Relaxed structures from a DFT study of these cases:
- Mg on Ga's site with added H near the interface of amorphous Al2O3 on amorphous InGa3Zn2O8
- Mg on Ga's site near the interface of amorphous Al2O3 on amorphous InGa3Zn2O8

They can include metastable forms and reference structures, such as a clean host or a free molecule. Learned potentials proposed many of the starting structures, and made any amorphous part.

A periodic cell (Al52Ga29In10MgO158Zn20, net moment 1 μB), relaxed in HSE06:
270
Lattice="11 0 0 0 11 0 0 0 25.3497" pbc="T T T"
Ga 8.353 3.865 0.216
O 7.858 9.35 0.215
O 0.247 9.884 0.261
In 2.53 3.893 0.379
Zn 7.516 0.284 0.691
Zn 3.579 0.697 0.662
Ga 5.554 5.223 0.941
O 5.771 7.164 0.871
Ga 9.56 9.061 0.927
Ga 3.275 7.294 1.017
O 3.688 5.47 1.092
O 5.765 3.156 1.192
O 8.89 5.426 1.183
In 10.897 6.149 1.201
O 1.419 7.696 1.197
O 9.007 2.801 1.587
O 0.34 0.954 1.729
O 2.928 2.318 1.674
Zn 10.959 2.857 1.656
O 3.253 10.149 1.746
Zn 1.405 9.779 1.873
O 8.963 10.507 2.147
O 6.285 0.332 2.194
O 9.847 7.759 2.327
O 0.683 4.496 2.368
Ga 6.036 2.076 2.611
O 3.874 7.818 2.708
O 5.976 5.444 2.794
Zn 8.275 6.388 2.801
Ga 10.26 0.369 3.126
Ga 5.591 7.263 3.132
Zn 8.701 3.646 3.247
O 7.247 7.971 3.209
Ga 2.793 2.017 3.456
Ga 3.815 9.89 3.455
In 7.276 9.987 3.492
O 0.349 9.831 3.591
O 7.283 2.434 3.924
O 4.633 2.491 3.853
Zn 4.76 4.543 3.925
Ga 10.708 8.074 3.936
O 0.96 6.736 4.017
O 2.812 0.36 4.135
Ga 1.243 4.817 4.09
O 9.997 1.819 4.272
O 8.715 5.193 4.324
Zn 2.86 7.116 4.342
O 5.391 9.799 4.381
O 1.709 2.938 4.582
O 3.074 5.153 4.662
O 5.027 7.208 5.017
O 2.941 8.937 5.003
O 8.63 10.667 4.958
Zn 1.568 10.325 5.127
Ga 8.298 1.512 5.202
Ga 5.437 2.384 5.563
O 5.863 4.187 5.618
O 10.005 7.993 5.614
Zn 10.768 2.834 5.827
O 0.514 4.675 5.858
Ga 4.615 8.851 5.921
O 6.659 1.147 6.135
In 7.782 4.87 6.158
Zn 4.899 5.911 6.37
Zn 10.9 6.414 6.444
O 8.772 2.866 6.487
In 2.465 3.858 6.526
O 4.011 2.383 6.735
In 9.172 9.582 6.72
O 0.579 10.261 6.73
O 4.57 10.435 6.978
O 7.159 9.161 7.247
O 0.967 2.449 7.441
Ga 6.336 10.781 7.401
O 9.327 5.621 7.477
O 6.513 6.044 7.47
O 1.428 7.049 7.464
O 3.745 5.068 7.676
O 4.301 8.032 7.706
Zn 1.51 0.582 7.792
Ga 0.908 8.72 7.823
O 8.907 0.248 8.109
Ga 4.457 1.891 8.446
In 8.057 2.194 8.476
O 10.152 8.745 8.452
Ga 3.912 9.756 8.647
O 6.147 1.149 8.702
Zn 3.02 6.698 8.698
In 6.251 7.771 8.769
O 3.174 0.705 8.89
O 7.15 4.005 8.935
Ga 5.463 4.799 8.862
O 2.097 9.495 8.923
Ga 0.376 2.744 9.221
Zn 8.775 5.132 9.44
O 9.645 3.224 9.511
O 4.519 3.272 9.639
O 5.543 9.676 9.59
O 0.273 0.871 9.703
O 1.655 3.924 9.786
O 4.976 6.294 9.788
Ga 9.607 10.957 9.83
O 7.92 7.119 9.883
Ga 9.605 7.862 9.967
O 10.28 6.214 10.309
Zn 1.958 0.049 10.379
Zn 6.287 0.237 10.581
O 8.225 1.027 10.573
O 2.295 6.954 10.657
Ga 3.103 3.29 10.821
O 9.795 9.468 10.981
In 0.947 5.411 11.199
O 3.026 9.826 11.356
O 2.426 1.721 11.527
In 9.152 2.606 11.685
Mg 4.304 6.451 11.65
Zn 7.704 6.369 11.806
O 10.996 3.555 11.972
O 3.377 4.626 12.016
Ga 2.246 8.327 11.973
O 5.319 1.054 12.056
O 8.206 4.501 12.106
O 6.024 7.115 12.317
Zn 3.695 0.164 12.57
O 10.298 1.112 12.839
Ga 1.088 1.561 12.841
Ga 9.86 9.103 12.868
O 8.487 7.891 12.967
O 0.621 8.337 12.986
O 3.411 7.51 13.104
O 0.675 5.653 13.297
Ga 6.174 1.909 13.405
O 1.98 0.085 13.547
Ga 6.689 8.317 13.508
O 8.023 2.161 13.599
O 5.98 3.723 13.638
Al 0.072 4.074 13.687
Zn 4.103 4.249 13.717
Al 7.823 4.124 13.807
O 6.558 10.109 13.789
O 1.281 2.863 14.087
Al 0.75 7.073 14.277
O 9.734 10.055 14.441
Ga 9.454 0.97 14.597
O 9.554 4.059 14.579
O 7.511 5.633 14.774
Al 3.724 7.535 14.857
O 4.214 5.741 15.046
O 5.519 1.413 15.113
O 5.8 7.653 15.105
O 3.396 9.348 15.141
Al 2.036 10.504 15.184
O 10.351 7.309 15.296
Al 6.478 10.895 15.328
O 2.082 6.813 15.351
O 3.301 3.467 15.502
Al 5.895 5.832 15.617
Al 8.793 6.523 15.713
O 8.077 0.422 15.905
O 10.553 1.929 15.897
Al 1.481 2.546 15.857
Al 2.576 5.151 15.907
Al 9.99 9.011 15.93
O 2.32 0.993 16.064
O 0.871 4.297 16.137
O 8.318 8.243 16.105
O 0.706 9.68 16.06
Al 4.806 2.748 16.161
Al 9.887 3.605 16.39
O 5.864 4.159 16.464
O 5.778 9.845 16.533
Al 6.636 8.247 16.724
Al 4.114 9.392 16.765
O 9.052 5.215 16.918
O 8.167 2.909 16.952
O 4.112 7.682 17.035
O 6.754 6.4 17.168
Al 7.384 4.456 17.344
Al 8.062 1.251 17.475
O 2.71 5.326 17.65
O 4.394 1.982 17.659
O 2.953 10.231 17.668
O 1.623 2.551 17.824
Al 1.2 9.641 17.792
Al 2.766 1.057 17.927
O 10.277 9.13 18.129
O 10.385 3.484 18.226
Al 1.248 4.366 18.238
Al 2.949 7.003 18.163
O 6.632 0.655 18.332
O 1.488 7.981 18.256
O 9.446 0.833 18.494
O 6.925 8.565 18.457
O 0.971 0.217 18.615
Al 0.011 1.826 18.566
O 0.199 5.759 18.59
Al 7.334 6.862 18.92
Al 9.551 5.08 18.957
Al 10.835 7.458 18.962
O 7.587 4.807 19.074
O 9.076 6.885 19.098
Al 5.229 1.589 19.202
Al 9.544 10.263 19.349
Al 6.472 10.098 19.366
O 3.504 0.963 19.669
O 4.83 9.38 19.679
O 3.548 6.838 19.798
O 1.951 4.271 20.044
O 6.036 2.949 20.131
O 6.054 6.474 20.096
O 8.042 10.075 20.229
O 0.549 1.896 20.282
Al 1.065 0.151 20.492
Al 6.236 4.733 20.512
O 5.817 0.498 20.621
O 2.206 9.757 20.616
O 9.859 4.711 20.681
O 0.274 7.508 20.683
Al 4.991 7.854 20.657
Al 3.876 10.506 20.674
Al 3.012 5.505 20.798
O 10.518 10.327 20.784
Al 1.397 3.059 21.219
O 4.447 4.638 21.408
Al 6.646 1.858 21.469
Al 0.131 5.83 21.52
Al 1.819 8.146 21.536
O 6.315 8.585 21.674
O 1.881 6.25 21.925
O 3.675 8.177 21.922
Al 7.684 9.568 21.892
O 8.32 2.349 21.98
O 7.258 4.892 22.034
Al 8.95 4.233 22.148
O 2.765 2.445 22.236
O 1.088 0.384 22.291
O 0.506 3.987 22.389
O 4.008 10.933 22.487
Al 4.206 3.391 22.642
Al 10.704 10.165 22.588
O 9.175 9.051 22.712
O 5.7 2.467 22.841
O 9.869 6.03 22.763
O 7.186 0.076 22.875
Al 2.564 0.822 23.035
O 0.885 8.813 23.042
Al 8.502 1.338 23.45
Al 6.641 5.757 23.457
Al 9.313 7.469 23.526
Al 4.267 7.911 23.526
Al 5.46 10.777 23.532
O 5.081 6.404 23.59
O 10.011 0.471 23.867
O 9.317 3.782 23.94
O 7.656 7.095 24.032
Al 0.081 3.958 24.053
O 5.429 9.131 24.208
O 4.092 3.469 24.405
O 2.142 0.555 24.691
O 2.92 8.013 24.67
Al 5.756 2.587 24.753
O 6.687 4.55 24.824
Al 1.082 8.383 24.781
O 5.171 0.856 24.899
O 7.58 1.906 24.864
O 0.957 5.135 25.017
O 10.306 7.686 24.985
O 0.549 2.586 25.063
Al 6.653 8.16 25.073
Al 0.421 0.746 25.191

A periodic cell (Al52Ga29In10MgO158Zn20, charge +1), relaxed in HSE06:
270
Lattice="11 0 0 0 11 0 0 0 25.3497" pbc="T T T"
Ga 8.381 3.904 0.211
O 7.887 9.352 0.227
O 0.293 9.891 0.279
In 2.534 3.885 0.399
Zn 7.579 0.303 0.699
Zn 3.596 0.671 0.678
O 5.608 7.168 0.679
Ga 5.547 5.215 0.943
Ga 9.601 9.066 0.936
Ga 3.439 7.312 0.994
O 3.691 5.446 1.133
O 8.96 5.463 1.125
O 5.795 3.172 1.198
In 10.985 6.17 1.23
O 1.521 7.702 1.185
O 9.003 2.826 1.582
O 0.364 0.985 1.739
O 2.977 2.298 1.669
Zn 10.952 2.873 1.66
O 3.299 10.111 1.752
Zn 1.456 9.684 1.892
O 9.006 10.526 2.141
O 6.301 0.324 2.17
O 0.758 4.479 2.348
O 9.891 7.77 2.332
Ga 6.059 2.063 2.602
O 6.002 5.501 2.772
Zn 8.316 6.383 2.753
O 3.951 7.802 2.754
Ga 10.314 0.366 3.136
O 7.261 7.986 3.054
Zn 8.701 3.618 3.271
Ga 5.634 7.275 3.306
Ga 2.832 2.005 3.449
Ga 3.867 9.882 3.464
In 7.31 9.988 3.457
O 0.392 9.818 3.595
O 4.667 2.498 3.847
O 7.297 2.391 3.929
Zn 4.791 4.524 3.865
O 0.984 6.724 3.905
Ga 10.727 8.061 3.964
O 2.862 0.349 4.141
Ga 1.287 4.827 4.085
O 10.018 1.812 4.284
O 8.711 5.199 4.278
Zn 2.826 7.147 4.299
O 5.445 9.758 4.38
O 1.792 2.978 4.565
O 3.164 5.225 4.699
O 3.004 8.917 5.024
O 8.636 10.636 4.953
O 5.208 7.23 5.147
Zn 1.615 10.31 5.131
Ga 8.314 1.477 5.216
Ga 5.484 2.405 5.56
O 5.909 4.214 5.579
O 10.051 7.981 5.638
O 0.543 4.691 5.828
Zn 10.708 2.897 5.852
Ga 4.673 8.867 5.973
O 6.67 1.144 6.158
In 7.816 4.928 6.161
Zn 4.787 5.822 6.309
O 8.767 2.842 6.48
In 2.436 3.825 6.536
Zn 10.774 6.321 6.615
O 4.046 2.424 6.729
In 9.11 9.52 6.704
O 0.587 10.264 6.705
O 4.587 10.455 6.996
O 7.092 9.12 7.227
O 0.939 2.458 7.435
O 9.176 5.704 7.448
O 6.332 5.994 7.525
O 1.362 7.04 7.509
Ga 6.362 10.79 7.453
O 3.679 5.077 7.689
O 4.252 8.053 7.746
Zn 1.469 0.588 7.782
Ga 0.871 8.733 7.804
O 8.782 0.216 8.086
Ga 4.436 1.892 8.438
In 8.027 2.217 8.451
O 10.12 8.827 8.473
O 6.127 1.182 8.724
Zn 2.962 6.731 8.708
Ga 3.881 9.786 8.653
In 6.189 7.779 8.796
O 3.138 0.717 8.876
O 7.095 4.043 8.918
Ga 5.377 4.808 8.877
O 2.064 9.495 8.922
Ga 0.332 2.745 9.212
Zn 8.801 5.175 9.265
O 9.601 3.224 9.505
O 4.467 3.275 9.638
O 5.524 9.709 9.591
O 0.222 0.862 9.66
O 1.608 3.927 9.786
O 4.904 6.302 9.823
Ga 9.559 10.934 9.785
O 7.845 7.175 9.924
Ga 9.544 7.88 9.94
O 10.219 6.235 10.29
Zn 1.905 0.04 10.361
Zn 6.277 0.258 10.592
O 8.204 1.024 10.566
O 2.255 6.947 10.679
Ga 3.052 3.288 10.822
O 9.752 9.471 10.979
In 0.877 5.42 11.177
O 2.992 9.832 11.35
O 2.379 1.711 11.515
In 9.116 2.607 11.665
Mg 4.242 6.423 11.669
Zn 7.695 6.345 11.787
O 10.952 3.567 11.957
O 3.357 4.604 12.029
Ga 2.221 8.333 11.972
O 5.294 1.059 12.069
O 8.171 4.493 12.132
O 5.993 7.089 12.332
Zn 3.663 0.172 12.554
O 10.276 1.131 12.843
Ga 1.066 1.554 12.849
Ga 9.833 9.093 12.84
O 8.462 7.867 12.967
O 0.6 8.334 12.985
O 3.399 7.516 13.11
O 0.652 5.647 13.285
Ga 6.155 1.904 13.417
Ga 6.686 8.313 13.516
O 1.957 0.083 13.552
O 8.004 2.157 13.611
O 5.962 3.716 13.667
Al 0.043 4.07 13.665
Zn 4.081 4.225 13.724
Al 7.807 4.107 13.83
O 6.554 10.101 13.795
O 1.259 2.872 14.086
Al 0.737 7.063 14.265
O 9.715 10.051 14.41
Ga 9.437 0.974 14.588
O 9.545 4.061 14.59
O 7.499 5.618 14.795
Al 3.708 7.529 14.868
O 4.201 5.734 15.048
O 5.513 1.403 15.127
O 5.796 7.642 15.101
O 3.373 9.343 15.142
Al 2.012 10.497 15.185
O 2.065 6.8 15.347
O 10.34 7.299 15.284
Al 6.476 10.89 15.333
O 3.288 3.455 15.508
Al 5.881 5.821 15.624
Al 8.789 6.51 15.713
O 8.079 0.409 15.909
O 10.545 1.925 15.9
Al 1.465 2.535 15.857
Al 2.568 5.141 15.906
Al 9.973 9.007 15.875
O 2.304 0.981 16.07
O 8.316 8.236 16.107
O 0.676 9.678 16.07
Al 4.799 2.741 16.166
O 0.864 4.29 16.172
Al 9.883 3.601 16.394
O 5.851 4.154 16.482
O 5.772 9.835 16.535
Al 6.633 8.241 16.725
Al 4.103 9.396 16.757
O 9.056 5.216 16.933
O 8.165 2.905 16.953
O 4.104 7.68 17.016
O 6.747 6.397 17.177
Al 7.381 4.451 17.345
Al 8.065 1.246 17.476
O 4.387 1.971 17.663
O 2.705 5.323 17.65
O 2.942 10.218 17.677
O 1.615 2.538 17.832
Al 1.181 9.634 17.802
Al 2.76 1.049 17.931
Al 2.949 7 18.149
O 10.379 3.482 18.238
Al 1.245 4.35 18.223
O 10.288 9.12 18.184
O 6.635 0.647 18.332
O 1.486 7.969 18.265
O 9.444 0.833 18.508
O 6.931 8.558 18.46
O 0.964 0.211 18.631
Al 0.009 1.823 18.579
O 0.203 5.75 18.632
Al 7.335 6.854 18.92
Al 9.542 5.059 18.974
Al 10.826 7.46 18.953
O 7.592 4.8 19.077
O 9.081 6.873 19.119
Al 5.229 1.582 19.2
Al 6.48 10.095 19.363
Al 9.554 10.268 19.369
O 3.501 0.959 19.674
O 4.839 9.368 19.684
O 3.573 6.828 19.776
O 1.953 4.261 20.034
O 6.052 2.93 20.133
O 6.064 6.463 20.102
O 8.046 10.072 20.239
O 0.545 1.897 20.297
Al 1.069 0.153 20.503
Al 6.241 4.715 20.512
O 5.81 0.48 20.618
Al 4.989 7.83 20.642
O 2.212 9.756 20.615
O 9.851 4.693 20.701
O 0.27 7.49 20.695
Al 3.888 10.509 20.678
Al 3.031 5.486 20.753
O 10.526 10.317 20.809
Al 1.417 3.052 21.223
O 4.445 4.611 21.378
Al 6.654 1.832 21.473
Al 0.122 5.782 21.549
Al 1.838 8.184 21.551
O 6.336 8.584 21.646
O 1.886 6.283 21.852
O 3.688 8.19 21.905
Al 7.708 9.579 21.907
O 8.331 2.339 21.969
O 7.264 4.876 22.032
Al 8.926 4.179 22.143
O 2.778 2.446 22.245
O 1.103 0.387 22.299
O 0.558 4.026 22.389
O 4.015 10.935 22.487
Al 4.221 3.391 22.649
Al 10.718 10.178 22.619
O 9.19 9.053 22.732
O 5.708 2.454 22.84
O 9.887 6.037 22.789
O 7.2 0.096 22.856
Al 2.577 0.826 23.047
O 0.908 8.817 23.045
Al 6.669 5.766 23.447
O 5.097 6.403 23.412
Al 8.528 1.356 23.46
Al 4.308 7.927 23.503
Al 5.473 10.819 23.526
Al 9.339 7.473 23.56
O 10.027 0.474 23.883
O 9.336 3.751 23.919
O 7.666 7.11 24.036
Al 0.101 3.972 24.055
O 5.483 9.153 24.144
O 4.117 3.495 24.409
O 2.972 8.016 24.645
O 2.165 0.556 24.7
Al 5.768 2.592 24.762
O 6.704 4.577 24.823
Al 1.138 8.386 24.791
O 5.172 0.87 24.901
O 7.588 1.91 24.861
O 0.984 5.15 25.004
O 10.354 7.701 24.998
O 0.573 2.596 25.06
Al 6.671 8.193 25.065
Al 0.455 0.751 25.225

A periodic cell (Al52Ga29HIn10MgO158Zn20), relaxed in r2SCAN:
271
Lattice="11 0 0 0 11 0 0 0 25.3497" pbc="T T T"
Ga 8.353 3.901 0.234
O 7.856 9.374 0.216
O 0.262 9.901 0.277
In 2.5 3.898 0.429
Zn 7.555 0.328 0.716
Zn 3.588 0.683 0.673
O 5.621 7.188 0.752
Ga 9.566 9.084 0.928
Ga 5.532 5.232 0.955
Ga 3.398 7.33 0.997
O 3.672 5.465 1.149
O 5.772 3.187 1.207
O 8.922 5.46 1.169
In 10.955 6.185 1.247
O 1.486 7.722 1.192
O 8.958 2.819 1.621
O 2.966 2.29 1.674
Zn 10.904 2.861 1.697
O 3.249 10.109 1.708
O 0.332 0.978 1.763
Zn 1.402 9.705 1.906
O 8.954 10.549 2.134
O 6.25 0.344 2.17
O 0.759 4.46 2.32
O 9.837 7.789 2.326
Ga 6.01 2.084 2.617
O 5.988 5.498 2.797
Zn 8.274 6.394 2.783
O 3.894 7.82 2.754
O 7.236 7.991 3.13
Ga 10.254 0.372 3.16
Zn 8.663 3.667 3.289
Ga 5.588 7.285 3.29
Ga 3.793 9.868 3.429
Ga 2.785 2.008 3.455
In 7.252 10.01 3.475
O 0.331 9.819 3.599
O 7.248 2.439 3.944
O 4.615 2.524 3.86
Zn 4.747 4.56 3.887
O 0.916 6.714 3.872
Ga 10.668 8.06 3.97
O 2.79 0.338 4.118
Ga 1.23 4.811 4.073
O 9.976 1.856 4.277
O 8.702 5.23 4.326
Zn 2.774 7.125 4.301
O 5.365 9.781 4.364
O 1.71 2.942 4.573
O 3.076 5.196 4.651
O 8.633 10.676 4.926
O 2.886 8.917 4.994
O 5.081 7.231 5.117
Zn 1.54 10.34 5.139
Ga 8.281 1.515 5.217
Ga 5.466 2.447 5.559
O 5.887 4.255 5.604
O 9.977 7.967 5.643
Zn 10.686 2.893 5.849
O 0.488 4.694 5.823
Ga 4.554 8.873 5.927
O 6.629 1.146 6.128
In 7.8 4.991 6.234
Zn 4.782 5.848 6.353
O 8.739 2.856 6.51
In 2.413 3.853 6.514
Zn 10.715 6.311 6.603
O 4.018 2.44 6.718
In 9.082 9.564 6.7
O 0.449 10.249 6.679
O 4.465 10.481 6.93
O 7.023 9.177 7.133
O 0.919 2.443 7.433
Ga 6.232 10.81 7.398
O 1.306 7.016 7.496
O 9.183 5.721 7.558
O 6.33 6.04 7.568
O 3.628 5.093 7.701
O 4.106 8.082 7.711
Zn 1.405 0.546 7.772
Ga 0.788 8.697 7.778
O 8.823 0.229 8.11
Ga 4.388 1.943 8.444
In 7.996 2.202 8.476
O 10.046 8.763 8.489
In 6.058 7.845 8.639
Ga 3.77 9.832 8.607
O 6.082 1.199 8.692
Zn 2.878 6.68 8.733
O 1.938 9.595 8.839
O 3.091 0.758 8.866
Ga 5.395 4.854 8.889
O 7.077 4.006 9.026
Ga 0.344 2.745 9.198
Zn 8.758 5.033 9.276
O 5.422 9.766 9.5
O 9.616 3.205 9.56
O 4.438 3.324 9.638
O 0.214 0.892 9.706
O 1.544 3.992 9.821
O 4.86 6.358 9.829
Ga 9.563 10.956 9.815
Ga 9.462 7.985 10.026
O 7.614 7.948 10.055
Zn 1.876 0.047 10.362
Zn 6.251 0.233 10.525
O 8.175 1.001 10.586
O 9.754 6.256 10.582
O 1.901 6.978 10.573
Ga 3.029 3.369 10.83
H 7.116 7.722 10.93
O 9.906 9.533 11.036
In 0.658 5.417 11.209
O 2.984 9.788 11.257
O 2.412 1.733 11.471
In 9.176 2.536 11.717
Mg 4.63 6.353 11.755
Ga 2.272 8.247 11.9
O 5.311 0.993 12.047
O 3.489 4.645 12.037
O 10.978 3.556 12.085
O 8.186 4.348 12.202
Zn 8.262 6.225 12.164
O 6.43 7.126 12.176
Zn 3.673 0.124 12.476
O 10.317 1.016 12.834
Ga 1.093 1.526 12.789
O 3.607 7.529 12.95
Ga 10.026 9.224 12.905
O 8.726 7.896 13.093
O 0.734 8.378 13.059
O 0.55 5.696 13.315
Ga 6.186 1.804 13.405
O 2.002 0.044 13.493
Ga 6.888 8.309 13.534
O 8.037 2.046 13.663
O 5.992 3.622 13.711
Zn 4.098 4.117 13.724
O 6.693 10.094 13.786
Al 7.834 3.985 13.899
Al 0.169 4.072 13.871
O 1.381 2.781 14.037
Al 0.74 7.095 14.32
O 9.795 10.059 14.523
Ga 9.486 0.944 14.638
O 9.552 3.951 14.62
Al 3.805 7.524 14.727
O 7.565 5.603 14.754
O 4.269 5.715 14.975
O 5.849 7.622 15.029
O 5.549 1.343 15.134
O 3.449 9.311 15.099
Al 2.082 10.475 15.136
O 2.171 6.821 15.248
Al 6.547 10.857 15.34
O 10.412 7.291 15.433
O 3.348 3.444 15.506
Al 5.934 5.801 15.592
Al 1.557 2.525 15.814
O 0.884 4.317 15.843
Al 2.607 5.154 15.842
Al 8.822 6.517 15.754
O 10.614 1.901 15.932
O 8.124 0.38 15.962
O 2.376 0.962 16.039
Al 10.029 9.009 16.023
Al 4.861 2.713 16.148
O 8.321 8.237 16.093
O 0.782 9.654 16.054
Al 9.885 3.564 16.402
O 5.899 4.141 16.461
O 5.813 9.804 16.513
Al 6.646 8.217 16.733
Al 4.15 9.357 16.734
O 9.072 5.185 16.931
O 8.181 2.881 16.98
O 4.197 7.652 17.05
O 6.787 6.381 17.15
Al 7.4 4.436 17.37
Al 8.071 1.224 17.512
O 2.693 5.317 17.595
O 4.431 1.981 17.66
O 3.022 10.216 17.66
O 1.673 2.593 17.76
Al 1.28 9.642 17.775
Al 2.812 1.049 17.904
Al 2.995 6.985 18.148
O 10.297 9.136 18.086
O 10.446 3.489 18.198
O 1.53 7.972 18.233
O 6.638 0.626 18.343
Al 1.32 4.355 18.343
O 9.479 0.832 18.505
Al 0.049 1.815 18.512
O 6.955 8.548 18.464
O 1.026 0.231 18.57
O 0.245 5.748 18.582
Al 9.585 5.079 18.947
Al 7.365 6.85 18.932
Al 10.879 7.452 18.942
O 7.621 4.807 19.087
O 9.116 6.887 19.067
Al 5.247 1.581 19.213
Al 9.562 10.253 19.345
Al 6.485 10.072 19.383
O 3.514 0.966 19.665
O 4.837 9.367 19.668
O 3.566 6.806 19.788
O 6.074 2.933 20.132
O 1.99 4.259 20.074
O 6.068 6.458 20.086
O 0.585 1.913 20.234
O 8.066 10.085 20.232
Al 1.096 0.168 20.47
Al 6.249 4.72 20.528
O 5.817 0.482 20.633
Al 5.01 7.843 20.648
O 2.219 9.763 20.589
O 9.889 4.721 20.671
O 0.297 7.518 20.667
Al 3.897 10.503 20.676
Al 3.04 5.508 20.833
O 10.555 10.326 20.764
Al 1.398 3.045 21.248
O 4.471 4.617 21.398
Al 6.666 1.838 21.49
Al 0.138 5.852 21.534
Al 1.833 8.168 21.535
O 6.353 8.582 21.634
O 1.892 6.257 21.937
O 3.688 8.199 21.894
Al 7.705 9.58 21.899
O 8.347 2.355 21.98
O 7.284 4.894 22.034
Al 8.974 4.231 22.148
O 1.103 0.42 22.267
O 2.777 2.461 22.255
O 0.49 3.979 22.402
O 4.01 10.942 22.488
Al 10.725 10.19 22.587
Al 4.217 3.407 22.67
O 9.197 9.067 22.718
O 5.712 2.477 22.85
O 9.867 6.051 22.759
O 7.196 0.104 22.863
Al 2.573 0.834 23.047
O 0.912 8.842 23.037
Al 8.527 1.363 23.468
Al 6.655 5.769 23.451
O 5.079 6.39 23.46
Al 9.319 7.483 23.549
Al 4.285 7.91 23.498
Al 5.465 10.804 23.537
O 10.034 0.487 23.873
O 9.317 3.791 23.952
O 7.654 7.114 24.049
Al 0.083 3.974 24.08
O 5.448 9.145 24.162
O 4.096 3.494 24.43
O 2.946 8.014 24.641
O 2.144 0.563 24.698
Al 5.756 2.607 24.772
O 6.686 4.576 24.829
Al 1.117 8.394 24.784
O 5.166 0.876 24.903
O 7.584 1.923 24.872
O 0.961 5.177 25.003
O 10.332 7.705 24.99
O 0.548 2.603 25.096
Al 6.646 8.194 25.076
Al 0.436 0.757 25.236
